Relaxed structures from a DFT study of these cases:
- pseudomorphic V on bare ZrN(100)
- V (Im-3m)

They can include metastable forms and reference structures, such as a clean host or a free molecule. Learned potentials proposed many of the starting structures, and made any amorphous part.

Whole layers (N8VZr8, net moment 3 μB), relaxed in r2SCAN+rVV10 with the first 4 atoms held:
17
Lattice="2.693 -1.7953 0 1.7953 2.693 0 0 0 38.1" pbc="T T F"
Zr 0 0 2
N 2.244 0.449 2
N 0 0 4.289
Zr 2.244 0.449 4.289
Zr 0 0 6.573
N 2.244 0.449 6.594
N 0 0 8.848
Zr 2.244 0.449 8.887
Zr 0 0 11.152
N 2.244 0.449 11.159
Zr 2.244 0.449 13.417
N 0 0 13.464
Zr 0 0 15.772
N 2.244 0.449 15.753
N 0 0 17.926
Zr 2.244 0.449 18.097
V 0 0 19.948

Whole layers (N8VZr8, net moment 4.3 μB), relaxed in r2SCAN+rVV10 with the first 4 atoms held:
17
Lattice="2.693 -1.7953 0 1.7953 2.693 0 0 0 38.1" pbc="T T F"
Zr 0 0 2
N 2.244 0.449 2
N 0 0 4.289
Zr 2.244 0.449 4.289
Zr 0 0 6.587
N 2.244 0.449 6.583
N 0 0 8.856
Zr 2.244 0.449 8.876
Zr 0 0 11.143
N 2.244 0.449 11.18
N 0 0 13.414
Zr 2.244 0.449 13.467
Zr 0 0 15.725
N 2.244 0.449 15.811
N 0 0 17.964
Zr 2.244 0.449 18.061
V 2.244 0.449 21.071

Whole layers (N8VZr8, net moment 3.7 μB), relaxed in r2SCAN+rVV10 with the first 4 atoms held:
17
Lattice="2.693 -1.7953 0 1.7953 2.693 0 0 0 38.1" pbc="T T F"
Zr 0 0 2
N 2.244 0.449 2
N 0 0 4.289
Zr 2.244 0.449 4.289
Zr 0 0 6.581
N 2.244 0.449 6.588
N 0 0 8.848
Zr 2.244 0.449 8.884
Zr 0 0 11.14
N 2.244 0.449 11.176
N 0 0 13.43
Zr 2.244 0.449 13.45
Zr 0 0 15.732
N 2.244 0.449 15.751
Zr 2.244 0.449 17.993
N 0 0 18.063
V 1.347 -0.898 20.349

Whole layers (N8VZr8, net moment 2.2 μB), relaxed in PBEsol with the first 4 atoms held:
17
Lattice="2.693 -1.7953 0 1.7953 2.693 0 0 0 38.1" pbc="T T F"
Zr 0 0 2
N 2.244 0.449 2
N 0 0 4.289
Zr 2.244 0.449 4.289
Zr 0 0 6.553
N 2.244 0.449 6.569
N 0 0 8.808
Zr 2.244 0.449 8.845
Zr 0 0 11.091
N 2.244 0.449 11.102
Zr 2.244 0.449 13.349
N 0 0 13.38
N 2.244 0.449 15.63
Zr 0 0 15.665
N 0 0 17.858
Zr 2.244 0.449 17.914
V 0 0 19.762

Whole layers (N8VZr8, net moment 2.3 μB), relaxed in rev-vdW-DF2 with the first 4 atoms held:
17
Lattice="2.693 -1.7953 0 1.7953 2.693 0 0 0 38.1" pbc="T T F"
Zr 0 0 2
N 2.244 0.449 2
N 0 0 4.289
Zr 2.244 0.449 4.289
Zr 0 0 6.575
N 2.244 0.449 6.593
N 0 0 8.852
Zr 2.244 0.449 8.887
Zr 0 0 11.156
N 2.244 0.449 11.161
Zr 2.244 0.449 13.427
N 0 0 13.466
N 2.244 0.449 15.736
Zr 0 0 15.768
N 0 0 17.97
Zr 2.244 0.449 18.054
V 0 0 19.914

Whole layers (N8VZr8, net moment 2.4 μB), relaxed in RPBE with the first 4 atoms held:
17
Lattice="2.693 -1.7953 0 1.7953 2.693 0 0 0 38.1" pbc="T T F"
Zr 0 0 2
N 2.244 0.449 2
N 0 0 4.289
Zr 2.244 0.449 4.289
Zr 0 0 6.609
N 2.244 0.449 6.626
N 0 0 8.916
Zr 2.244 0.449 8.947
Zr 0 0 11.249
N 2.244 0.449 11.248
Zr 2.244 0.449 13.543
N 0 0 13.588
Zr 0 0 15.923
N 2.244 0.449 15.89
N 0 0 18.14
Zr 2.244 0.449 18.248
V 0 0 20.131

Whole layers (N8V2Zr8, net moment 0.2 μB), relaxed in r2SCAN+rVV10 with the first 4 atoms held:
18
Lattice="2.693 -1.7953 0 1.7953 2.693 0 0 0 38.1" pbc="T T F"
Zr 0 0 2
N 2.244 0.449 2
N 0 0 4.289
Zr 2.244 0.449 4.289
Zr 0 0 6.575
N 2.244 0.449 6.592
N 0 0 8.856
Zr 2.244 0.449 8.882
Zr 0 0 11.16
N 2.244 0.449 11.152
Zr 2.244 0.449 13.421
N 0 0 13.464
N 2.244 0.449 15.745
Zr 0 0 15.751
N 0 0 17.971
Zr 2.244 0.449 18.092
V 0 0 19.987
V 2.244 0.449 21.067

Whole layers (N8V2Zr8, net moment 0.6 μB), relaxed in r2SCAN+rVV10 with the first 4 atoms held:
18
Lattice="2.693 -1.7953 0 1.7953 2.693 0 0 0 38.1" pbc="T T F"
Zr 0 0 2
N 2.244 0.449 2
N 0 0 4.289
Zr 2.244 0.449 4.289
Zr 0 0 6.585
N 2.244 0.449 6.585
N 0 0.001 8.854
Zr 2.244 0.449 8.88
Zr 0.001 0.001 11.143
N 2.245 0.449 11.175
N 0.001 0.001 13.426
Zr 2.245 0.45 13.46
Zr 0.001 0.001 15.722
N 2.245 0.45 15.76
Zr 2.245 0.45 18.005
N 0.001 0.001 18.05
V 1.347 -0.897 20.295
V 0.898 1.347 21.503

Whole layers (N8V2Zr8), relaxed in PBEsol with the first 4 atoms held:
18
Lattice="2.693 -1.7953 0 1.7953 2.693 0 0 0 38.1" pbc="T T F"
Zr 0 0 2
N 2.244 0.449 2
N 0 0 4.289
Zr 2.244 0.449 4.289
Zr 0 0 6.556
N 2.244 0.449 6.567
N 0 0 8.817
Zr 2.244 0.449 8.842
Zr 0 0 11.099
N 2.244 0.449 11.097
N 0 0 13.383
Zr 2.244 0.449 13.351
Zr 0 0 15.65
N 2.244 0.449 15.65
N 0 0 17.879
Zr 2.244 0.449 17.945
V 0 0 19.855
V 2.244 0.449 20.876

Whole layers (N8V2Zr8), relaxed in rev-vdW-DF2 with the first 4 atoms held:
18
Lattice="2.693 -1.7953 0 1.7953 2.693 0 0 0 38.1" pbc="T T F"
Zr 0 0 2
N 2.244 0.449 2
N 0 0 4.289
Zr 2.244 0.449 4.289
Zr 0 0 6.579
N 2.244 0.449 6.591
N 0 0 8.861
Zr 2.244 0.449 8.883
Zr 0 0 11.164
N 2.244 0.449 11.157
Zr 2.244 0.449 13.431
N 0 0 13.466
Zr 0 0 15.751
N 2.244 0.449 15.753
N 0 0 17.993
Zr 2.244 0.449 18.079
V 0 0 19.999
V 2.244 0.449 21.034

Whole layers (N8V2Zr8), relaxed in RPBE with the first 4 atoms held:
18
Lattice="2.693 -1.7953 0 1.7953 2.693 0 0 0 38.1" pbc="T T F"
Zr 0 0 2
N 2.244 0.449 2
N 0 0 4.289
Zr 2.244 0.449 4.289
Zr 0 0 6.614
N 2.244 0.449 6.623
N 0 0 8.925
Zr 2.244 0.449 8.943
N 2.244 0.449 11.245
Zr 0 0 11.257
Zr 2.244 0.449 13.548
N 0 0 13.588
Zr 0 0 15.904
N 2.244 0.449 15.902
N 0 0 18.164
Zr 2.244 0.449 18.271
V 0 0 20.209
V 2.244 0.449 21.287

Whole layers (N8V3Zr8, net moment 1.6 μB), relaxed in r2SCAN+rVV10 with the first 4 atoms held:
19
Lattice="2.693 -1.7953 0 1.7953 2.693 0 0 0 38.1" pbc="T T F"
Zr 0 0 2
N 2.244 0.449 2
N 0 0 4.289
Zr 2.244 0.449 4.289
Zr 0 0 6.573
N 2.244 0.449 6.594
N 0 0 8.85
Zr 2.244 0.449 8.885
Zr 0 0 11.154
N 2.244 0.449 11.155
Zr 2.244 0.449 13.42
N 0 0 13.46
N 2.244 0.449 15.735
Zr 0 0 15.752
N 0 0 17.968
Zr 2.244 0.449 18.065
V 0 0 19.974
V 2.244 0.449 21.187
V 2.692 -1.795 22.496

Whole layers (N8V3Zr8), relaxed in PBEsol with the first 4 atoms held:
19
Lattice="2.693 -1.7953 0 1.7953 2.693 0 0 0 38.1" pbc="T T F"
Zr 0 0 2
N 2.244 0.449 2
N 0 0 4.289
Zr 2.244 0.449 4.289
Zr 0 0 6.55
N 2.244 0.449 6.571
N 0 0 8.807
Zr 2.244 0.449 8.846
Zr 0 0 11.092
N 2.244 0.449 11.098
Zr 2.244 0.449 13.341
N 0 0 13.383
N 2.244 0.449 15.632
Zr 0 0 15.657
N 0 0 17.866
Zr 2.244 0.449 17.922
V 0 0 19.847
V 2.244 0.449 21.136
V 0 0 22.33

Whole layers (N8V3Zr8), relaxed in rev-vdW-DF2 with the first 4 atoms held:
19
Lattice="2.693 -1.7953 0 1.7953 2.693 0 0 0 38.1" pbc="T T F"
Zr 0 0 2
N 2.244 0.449 2
N 0 0 4.289
Zr 2.244 0.449 4.289
Zr 0 0 6.572
N 2.244 0.449 6.595
N 0 0 8.851
Zr 2.244 0.449 8.888
Zr 0 0 11.158
N 2.244 0.449 11.156
Zr 2.244 0.449 13.42
N 0 0 13.469
N 2.244 0.449 15.735
Zr 0 0 15.761
N 0 0 17.98
Zr 2.244 0.449 18.058
V 0 0 19.99
V 2.244 0.449 21.285
V 0 0 22.494

Whole layers (N8V3Zr8), relaxed in RPBE with the first 4 atoms held:
19
Lattice="2.693 -1.7953 0 1.7953 2.693 0 0 0 38.1" pbc="T T F"
Zr 0 0 2
N 2.244 0.449 2
N 0 0 4.289
Zr 2.244 0.449 4.289
Zr 0 0 6.607
N 2.244 0.449 6.627
N 0 0 8.918
Zr 2.244 0.449 8.947
N 2.244 0.449 11.243
Zr 0 0 11.254
Zr 2.244 0.449 13.537
N 0 0 13.594
Zr 0 0 15.916
N 2.244 0.449 15.888
N 0 0 18.157
Zr 2.244 0.449 18.249
V 0 0 20.202
V 2.244 0.449 21.529
V 0 0 22.767
